Relaxed surfaces of ScGeNi2 (Fm-3m)

Miller indices refer to the conventional cell with roughly a = 6.0 Å. A slab's termination, or an adsorbate's site, needn't be the most stable one. Unless it was free, the lattice is the bulk crystal's, which may come from another functional.

A (110) slab (4 Ge, 8 Ni and 4 Sc atoms), relaxed in r2SCAN with the first 8 atoms held:
16
Lattice="4.2214 0 0 0 5.97 0 0 0 21.2322" pbc="T T F"
Ge 2.111 0 9.561
Ni 0 1.493 9.561
Sc 2.111 2.985 9.561
Ni 0 4.478 9.561
Sc 0 0 11.671
Ni 2.111 1.493 11.671
Ge 0 2.985 11.671
Ni 2.111 4.478 11.671
Sc 0 0 7.323
Ge 0 2.985 7.495
Ni 2.111 1.586 7.583
Ni 2.111 4.384 7.583
Ni 0 1.399 13.649
Ni 0 4.571 13.649
Ge 2.111 0 13.737
Sc 2.111 2.985 13.909

A (110) slab (4 Ge, 8 Ni and 4 Sc atoms), relaxed in r2SCAN with the first 8 atoms held:
16
Lattice="4.2214 0 0 0 5.97 0 0 0 21.2322" pbc="T T F"
Sc 0 0 6.073
Ge 0 2.985 6.245
Ni 2.111 1.586 6.333
Ni 2.111 4.384 6.333
Ge 2.111 0 8.311
Ni 0 1.493 8.311
Sc 2.111 2.985 8.311
Ni 0 4.478 8.311
Sc 0 0 10.358
Ge 0 2.985 10.53
Ni 2.111 1.649 10.603
Ni 2.111 4.321 10.603
Ni 0 1.334 12.416
Ni 0 4.636 12.416
Ge 2.111 0 12.492
Sc 2.111 2.985 12.796

A (110) slab with O added as an adsorbate (8 Ge, 16 Ni, 1 O and 8 Sc atoms), relaxed in r2SCAN with the first 16 atoms held:
33
Lattice="4.2214 5.97 0 -4.2214 5.97 0 0 0 21.2322" pbc="T T F"
Sc 0 0 6.073
Sc 0 5.97 6.073
Ge 0 2.985 6.245
Ge 0 8.955 6.245
Ni -2.111 4.384 6.333
Ni 2.111 4.384 6.333
Ni -2.111 7.556 6.333
Ni 2.111 7.556 6.333
Ni 0 1.493 8.311
Sc -2.111 2.985 8.311
Sc 2.111 2.985 8.311
Ni 0 4.478 8.311
Ge -2.111 5.97 8.311
Ge 2.111 5.97 8.311
Ni 0 7.463 8.311
Ni 0 10.448 8.311
Ge 0 2.985 10.348
Sc 0 5.987 10.394
Sc 0 11.923 10.394
Ge 0 8.955 10.535
Ni -2.055 4.28 10.69
Ni 2.055 4.28 10.69
Ni -2.166 7.66 10.69
Ni 2.166 7.66 10.69
Ni 0 7.39 12.421
Ni 0 10.52 12.421
Ge -2.111 5.97 12.508
Ge 2.111 5.97 12.508
Ni 0 1.132 12.561
Ni 0 4.838 12.561
Sc -1.946 2.985 12.933
Sc 1.946 2.985 12.933
O 0 2.985 13.478
